Relaxed structures: R-3 Zn2SiO4(21-31) on R-3m GeSb2Te4(0001)

1 cell of Zn2SiO4(21-31) on 8 of GeSb2Te4(0001), with [1-10-1] along [1-210]; the film is strained by +2.0% and −2.9% in the plane and +0.5% along its normal. The learned potential PET-MAD placed the film on the substrate, for up to three pairs of terminations. DFT then relaxed up to 6 Å on each side of the interface, with the rest of the substrate held and the rest of the film rigid, and the same atoms of each slab alone.

The interface (16 Ge, 120 O, 32 Sb, 30 Si, 64 Te and 60 Zn atoms), relaxed in r2SCAN+rVV10:
322
Lattice="8.5197 0 0 0 14.7565 0 0 0 60.48" pbc="T T F"
Te 0.002 2.46 7.088
Te 4.262 2.46 7.088
Te 2.132 6.149 7.088
Te 6.392 6.149 7.088
Te 0.002 9.838 7.088
Te 4.262 9.838 7.088
Te 2.132 13.527 7.088
Te 6.392 13.527 7.088
Sb 2.136 1.232 8.787
Sb 6.395 1.232 8.787
Sb 0.006 4.921 8.787
Sb 4.265 4.921 8.787
Sb 2.136 8.61 8.787
Sb 6.395 8.61 8.787
Sb 0.006 12.299 8.787
Sb 4.265 12.299 8.787
Te 0.001 0.002 10.797
Te 4.261 0.002 10.797
Te 2.131 3.692 10.797
Te 6.391 3.692 10.797
Te 0.001 7.381 10.797
Te 4.261 7.381 10.797
Te 2.131 11.07 10.797
Te 6.391 11.07 10.797
Ge 0 2.459 12.454
Ge 4.26 2.459 12.454
Ge 2.13 6.149 12.454
Ge 6.39 6.149 12.454
Ge 0 9.838 12.454
Ge 4.26 9.838 12.454
Ge 2.13 13.527 12.454
Ge 6.39 13.527 12.454
Te 2.13 1.23 14.143
Te 6.39 1.23 14.143
Te 0 4.919 14.143
Te 4.26 4.919 14.143
Te 2.13 8.608 14.143
Te 6.39 8.608 14.143
Te 0 12.297 14.143
Te 4.26 12.297 14.143
Sb 0 0 16.151
Sb 4.26 0 16.151
Sb 2.13 3.689 16.151
Sb 6.39 3.689 16.151
Sb 0 7.378 16.151
Sb 4.26 7.378 16.151
Sb 2.13 11.067 16.151
Sb 6.39 11.067 16.151
Te 0 2.459 17.851
Te 4.26 2.459 17.851
Te 2.13 6.149 17.851
Te 6.39 6.149 17.851
Te 0 9.838 17.851
Te 4.26 9.838 17.851
Te 2.13 13.527 17.851
Te 6.39 13.527 17.851
Te 2.13 1.23 20.806
Te 6.39 1.23 20.806
Te 0 4.919 20.806
Te 4.26 4.919 20.806
Te 2.13 8.608 20.806
Te 6.39 8.608 20.806
Te 0 12.297 20.806
Te 4.26 12.297 20.806
Sb 0 0 22.507
Sb 4.26 0 22.507
Sb 2.13 3.689 22.507
Sb 6.39 3.689 22.507
Sb 0 7.378 22.507
Sb 4.26 7.378 22.507
Sb 2.13 11.067 22.507
Sb 6.39 11.067 22.507
Te 0 2.459 24.515
Te 4.26 2.459 24.515
Te 2.13 6.149 24.515
Te 6.39 6.149 24.515
Te 0 9.838 24.515
Te 4.26 9.838 24.515
Te 2.13 13.527 24.515
Te 6.39 13.527 24.515
Ge 2.13 1.23 26.204
Ge 6.39 1.23 26.204
Ge 0 4.919 26.204
Ge 4.26 4.919 26.204
Ge 2.13 8.608 26.204
Ge 6.39 8.608 26.204
Ge 0 12.297 26.204
Ge 4.26 12.297 26.204
Te 2.126 3.7 27.814
Te 6.393 3.695 27.801
Te 4.278 14.709 27.841
Te 0.019 7.376 27.855
Te 4.25 7.409 27.919
Te 0.008 14.728 27.879
Te 6.365 11.027 27.957
Te 2.135 11.101 27.983
Sb 6.296 13.66 29.842
Sb 4.233 2.522 29.86
Sb 8.472 2.54 29.931
Sb 2.103 6.027 29.906
Sb 6.429 6.139 29.867
Sb 4.314 9.717 29.908
Sb 2.169 13.415 29.86
Sb 8.472 9.774 29.959
Te 4.329 4.856 31.525
Te 0.016 12.299 31.467
Te 6.349 1.314 31.588
Te 2.082 8.466 31.649
Te 6.395 8.515 31.649
Te 4.288 12.316 31.64
Te 2.118 1.466 31.66
Te 8.491 4.895 31.651
Zn 2.504 3.329 33.53
O 1.806 14.148 33.692
O 2.36 5.123 33.924
O 7.797 10.051 33.883
O 4.887 5.904 33.965
Zn 0.523 11.494 33.954
Zn 3.596 13.702 33.993
O 8.144 0.724 34.096
O 4.781 0.391 34.182
O 8.157 5.756 34.413
Zn 1.764 8.64 34.427
O 2.235 10.575 34.449
Zn 6.507 6.606 34.526
Si 3.501 5.86 34.799
Si 0.644 14.427 34.782
Zn 7.355 2.124 34.936
O 3.035 2.285 35.017
O 8.513 12.95 35.096
O 3.063 7.418 35.151
Si 4.421 1.457 35.316
O 6.216 8.349 35.295
Si 7.482 9.389 35.325
O 5.618 2.587 35.433
O 3.5 12.612 35.602
O 0.089 3.416 35.682
O 0.323 8.538 35.685
Si 8.32 5.032 35.845
Si 2.854 11.144 35.862
O 1.112 0.325 36.242
O 3.779 5.078 36.219
Zn 4.456 8.34 36.166
Zn 1.559 2.215 36.298
O 4.038 10.2 36.465
O 7.182 10.527 36.457
O 6.848 5.317 36.587
Zn 5.357 4.078 36.665
O 4.252 0.778 36.798
O 0.895 5.694 36.849
Zn 8.398 11.991 36.79
O 1.657 11.187 36.968
Zn 3.917 13.665 37.167
Zn 0.787 7.579 37.294
Zn 5.565 10.877 37.477
Zn 2.464 4.872 37.628
O 4.724 7.46 37.879
O 2.133 2.993 37.96
O 5.437 12.756 37.977
Zn 6.427 6.547 38.054
O 8.006 13.29 38.143
Zn 0.974 14.509 38.128
O 2.284 8.313 38.286
O 7.718 7.95 38.378
Zn 4.797 1.482 38.519
O 5.392 3.35 38.495
Zn 1.836 10.165 38.614
O 2.594 13.545 38.569
Si 6.575 13.45 38.909
Si 3.498 7.439 38.955
O 6.003 9.923 39.11
O 6.233 0.278 39.157
O 2.994 5.91 39.167
O 0.706 1.237 39.38
Si 1.933 2.315 39.436
Si 7.388 9.129 39.447
O 0.095 10.208 39.502
O 6.328 5.534 39.714
O 3.085 11.165 39.729
O 3.319 1.526 39.777
Si 5.819 4.006 39.933
Si 2.739 12.748 39.982
Zn 7.481 1.269 40.281
O 6.753 12.667 40.324
O 3.929 8.095 40.385
Zn 4.515 9.958 40.36
O 1.603 3.483 40.514
O 7.023 3.123 40.608
Zn 2.89 4.9 40.832
Zn 8.369 11.674 40.756
O 1.313 12.93 40.76
O 7.197 8.435 40.918
O 3.889 13.42 40.916
O 4.592 3.988 41.009
Zn 6.845 6.562 41.267
Zn 3.726 0.534 41.392
Zn 0.019 3.797 41.603
Zn 5.42 12.525 41.726
O 7.671 0.347 41.986
O 8.373 5.667 42.084
O 5.068 10.652 42.075
O 2.427 6.162 42.229
Zn 3.896 7.412 42.24
Zn 0.852 14.19 42.16
O 5.24 1.211 42.389
O 2.139 0.849 42.479
Zn 7.746 9.129 42.634
O 8.339 10.989 42.61
Zn 4.781 3.064 42.711
O 5.516 6.427 42.673
Si 1.005 6.341 43.013
Si 6.444 0.327 43.062
O 0.426 2.812 43.221
O 0.656 7.923 43.268
O 5.937 13.555 43.278
O 3.648 8.882 43.491
Si 4.875 9.96 43.547
Si 1.811 2.017 43.558
O 3.037 3.096 43.612
O 6.028 4.053 43.839
O 0.751 13.179 43.825
O 6.262 9.17 43.888
Si 0.242 11.651 44.044
Si 5.681 5.636 44.093
O 1.176 5.555 44.434
Zn 1.904 8.914 44.392
O 6.871 0.984 44.495
Zn 7.458 2.847 44.471
O 4.546 11.128 44.625
O 1.446 10.768 44.718
Zn 2.792 4.562 44.867
O 4.255 5.818 44.87
Zn 5.832 12.545 44.943
O 1.62 1.323 45.028
O 6.831 6.309 45.027
O 7.534 11.633 45.119
Zn 1.268 14.207 45.378
Zn 6.668 8.179 45.503
Zn 2.961 11.442 45.714
Zn 8.362 5.414 45.837
O 2.094 7.992 46.096
O 8.01 3.541 46.186
O 2.796 13.311 46.194
Zn 3.795 7.078 46.271
O 5.37 13.807 46.34
Zn 6.838 0.3 46.35
O 8.183 8.856 46.5
O 5.081 8.494 46.59
Zn 2.169 2.017 46.744
O 2.762 3.877 46.721
Zn 7.723 10.709 46.822
O 8.459 14.072 46.784
Si 3.947 13.986 47.124
Si 0.867 7.972 47.172
O 3.368 10.457 47.331
O 3.598 0.811 47.379
O 0.359 6.443 47.389
O 6.59 1.77 47.601
Si 7.818 2.849 47.657
Si 4.753 9.662 47.669
O 5.98 10.741 47.723
O 3.694 6.068 47.936
O 0.45 11.698 47.95
O 0.685 2.059 47.998
Si 3.185 4.539 48.154
Si 0.104 13.281 48.203
Zn 4.85 1.803 48.51
O 4.071 13.172 48.522
O 1.318 8.6 48.622
Zn 1.877 10.472 48.587
O 7.507 4.044 48.707
O 4.41 3.666 48.8
Zn 5.707 12.259 48.948
O 7.177 13.468 48.911
Zn 0.268 5.449 49.049
O 1.235 13.969 49.132
O 4.573 8.991 49.153
O 1.972 4.53 49.255
Zn 4.19 7.102 49.511
Zn 1.096 1.083 49.623
Zn 5.915 4.435 49.753
Zn 2.733 13.023 49.909
O 5.024 0.743 50.142
O 5.81 6.311 50.195
Zn 6.837 0.003 50.297
O 2.454 11.152 50.304
O 8.359 6.745 50.432
Zn 1.398 7.858 50.504
O 8.011 1.492 50.614
O 2.645 1.759 50.576
Zn 5.26 9.907 50.71
O 5.574 11.8 50.873
Zn 2.065 3.571 50.968
O 3.011 6.929 51.063
Si 3.785 0.786 51.215
Si 6.912 6.956 51.211
O 6.35 3.463 51.353
O 6.559 8.573 51.44
O 3.131 14.083 51.46
Si 7.636 2.535 51.812
O 1.167 9.366 51.762
Si 2.352 10.507 51.811
O 7.16 13.72 51.895
O 0.393 3.551 51.972
O 3.464 4.417 52.037
O 3.823 9.792 52.081
Zn 7.921 9.784 52.241
Si 6.293 12.396 52.264
Zn 4.842 3.179 52.439
Si 3.075 5.963 52.462
O 4.363 1.328 52.644
O 7.011 6.256 52.638
Zn 0.058 5.3 52.756
Zn 4.321 8.246 52.861
O 2.101 11.609 52.932
Zn 3.433 12.86 52.947
O 7.007 11.165 52.982
Zn 6.113 0.247 53.095
O 7.142 1.818 53.167
O 1.661 6.066 53.164
O 5.229 13.15 53.322
O 4.254 6.567 53.394

The strained slab of R-3 Zn2SiO4(21-31) alone (120 O, 30 Si and 60 Zn atoms), relaxed in r2SCAN+rVV10:
210
Lattice="8.5197 0 0 0 14.7565 0 0 0 33.6" pbc="T T F"
O 2.421 5.369 6.974
O 1.486 13.568 7.037
O 5.033 5.845 7.19
O 8.033 10.195 7.168
Zn 0.598 11.723 7.26
O 4.59 0.392 7.412
O 8.275 0.841 7.358
Zn 3.291 13.863 7.393
Zn 1.968 3.743 7.565
Zn 6.598 6.698 7.564
O 8.182 5.761 7.692
O 2.32 10.62 7.708
Si 3.611 5.946 7.89
Zn 1.881 8.753 7.897
Zn 7.3 2.179 8.084
Si 0.424 14.335 8.079
O 2.893 2.27 8.264
O 3.249 7.517 8.296
O 6.295 8.433 8.367
O 8.043 13.034 8.441
Si 4.325 1.503 8.524
Si 7.571 9.454 8.52
O 5.566 2.592 8.611
O 0.236 3.445 8.78
O 3.56 12.638 8.882
O 0.346 8.529 8.965
Si 8.308 5.054 9.11
Si 2.901 11.177 9.13
O 3.703 5.058 9.325
Zn 4.62 8.387 9.37
O 1.133 0.156 9.483
Zn 1.527 2.016 9.659
O 7.2 10.483 9.735
Zn 5.294 4.109 9.84
O 4.038 10.203 9.778
O 6.886 5.179 9.929
O 4.199 0.843 10.032
Zn 8.364 11.983 10.034
O 0.895 5.686 10.122
O 1.658 11.238 10.198
Zn 3.957 13.714 10.424
Zn 0.772 7.564 10.578
Zn 5.589 10.893 10.722
Zn 2.498 4.881 10.837
O 4.728 7.442 11.091
O 2.103 2.992 11.195
O 5.446 12.764 11.223
Zn 6.428 6.514 11.288
O 8.021 13.262 11.431
Zn 0.979 14.454 11.423
O 2.286 8.315 11.531
O 7.7 7.931 11.631
O 5.37 3.37 11.724
Zn 4.805 1.502 11.754
Zn 1.835 10.175 11.83
O 2.623 13.554 11.82
Si 3.506 7.438 12.183
Si 6.579 13.447 12.158
O 6.232 0.274 12.398
O 2.994 5.905 12.408
O 6.002 9.919 12.35
O 0.705 1.233 12.62
Si 1.932 2.311 12.676
Si 7.387 9.124 12.688
O 0.094 10.204 12.742
O 3.319 1.521 13.017
O 6.327 5.53 12.955
O 3.084 11.161 12.969
Si 5.819 4.001 13.173
Si 2.738 12.744 13.223
Zn 7.481 1.264 13.522
O 3.928 8.091 13.625
Zn 4.515 9.954 13.601
O 6.752 12.663 13.564
O 7.022 3.119 13.848
O 1.603 3.479 13.754
Zn 8.368 11.669 13.996
O 1.312 12.925 14
Zn 2.889 4.896 14.073
O 4.591 3.984 14.249
O 7.196 8.43 14.158
O 3.888 13.416 14.156
Zn 6.844 6.557 14.508
Zn 3.725 0.53 14.633
Zn 0.018 3.793 14.843
Zn 5.419 12.521 14.966
O 7.671 0.343 15.226
O 8.372 5.662 15.324
O 5.067 10.648 15.316
Zn 0.852 14.185 15.4
O 2.427 6.158 15.469
Zn 3.895 7.407 15.48
O 5.239 1.206 15.63
O 2.138 0.845 15.719
O 5.516 6.422 15.914
Zn 7.745 9.124 15.874
O 8.338 10.985 15.85
Zn 4.78 3.06 15.951
Si 6.443 0.323 16.302
Si 1.004 6.337 16.253
O 0.425 2.807 16.461
O 0.655 7.919 16.508
O 5.936 13.55 16.518
O 3.647 8.877 16.731
Si 1.81 2.013 16.798
Si 4.875 9.956 16.787
O 3.037 3.092 16.853
O 6.027 4.049 17.079
O 6.261 9.166 17.128
O 0.75 13.175 17.065
Si 5.681 5.632 17.333
Si 0.241 11.646 17.284
Zn 1.903 8.909 17.632
O 6.871 0.979 17.736
Zn 7.457 2.842 17.711
O 1.175 5.551 17.674
O 4.545 11.124 17.865
O 1.445 10.764 17.959
Zn 2.791 4.558 18.107
O 4.255 5.814 18.111
Zn 5.832 12.541 18.183
O 1.619 1.319 18.268
O 6.83 6.304 18.267
O 7.534 11.629 18.359
Zn 1.267 14.202 18.618
Zn 6.667 8.175 18.743
Zn 2.961 11.438 18.954
Zn 8.361 5.409 19.077
O 2.093 7.987 19.337
O 8.01 3.536 19.426
O 2.795 13.307 19.434
Zn 3.794 7.073 19.511
Zn 6.837 0.296 19.591
O 5.369 13.803 19.58
O 8.182 8.851 19.74
O 5.08 8.49 19.83
Zn 2.168 2.013 19.985
O 2.761 3.873 19.961
O 8.458 14.067 20.024
Zn 7.723 10.705 20.062
Si 0.866 7.967 20.412
Si 3.947 13.982 20.364
O 3.597 0.807 20.619
O 0.359 6.439 20.629
O 3.367 10.452 20.572
O 6.59 1.766 20.842
Si 7.817 2.844 20.898
Si 4.752 9.658 20.909
O 5.979 10.737 20.963
O 0.684 2.054 21.238
O 3.693 6.063 21.176
O 0.45 11.694 21.19
Si 3.184 4.535 21.395
Si 0.104 13.277 21.444
Zn 4.849 1.799 21.75
Zn 1.877 10.468 21.827
O 4.071 13.167 21.763
O 7.506 4.04 21.947
O 1.317 8.596 21.862
O 4.41 3.661 22.04
Zn 5.706 12.254 22.189
O 7.176 13.463 22.151
Zn 0.268 5.445 22.289
O 4.573 8.987 22.393
O 1.235 13.964 22.372
O 1.971 4.526 22.495
Zn 4.19 7.097 22.751
Zn 1.096 1.079 22.863
Zn 5.914 4.431 22.993
Zn 2.732 13.018 23.149
O 5.023 0.739 23.383
O 5.809 6.307 23.435
Zn 6.836 -0.001 23.538
O 2.454 11.147 23.545
O 8.358 6.741 23.672
Zn 1.397 7.854 23.744
O 2.645 1.754 23.816
O 8.01 1.488 23.854
Zn 5.259 9.903 23.95
O 5.573 11.796 24.113
Zn 2.064 3.567 24.208
O 3.01 6.925 24.304
Si 3.785 0.782 24.455
Si 6.912 6.952 24.451
O 6.349 3.459 24.594
O 6.559 8.569 24.681
O 3.13 14.079 24.7
O 1.166 9.362 25.002
Si 7.635 2.531 25.052
Si 2.351 10.503 25.051
O 7.159 13.716 25.135
O 0.392 3.547 25.213
O 3.463 4.413 25.277
O 3.823 9.787 25.321
Zn 7.92 9.78 25.481
Si 6.292 12.392 25.505
Zn 4.841 3.175 25.679
Si 3.074 5.959 25.702
O 4.362 1.324 25.884
O 7.01 6.252 25.878
Zn 0.057 5.295 25.996
Zn 4.32 8.242 26.101
O 7.006 11.16 26.222
O 2.1 11.605 26.172
Zn 3.432 12.856 26.187
Zn 6.112 0.243 26.335
O 7.141 1.813 26.407
O 1.661 6.062 26.405
O 4.253 6.563 26.634
O 5.228 13.146 26.563
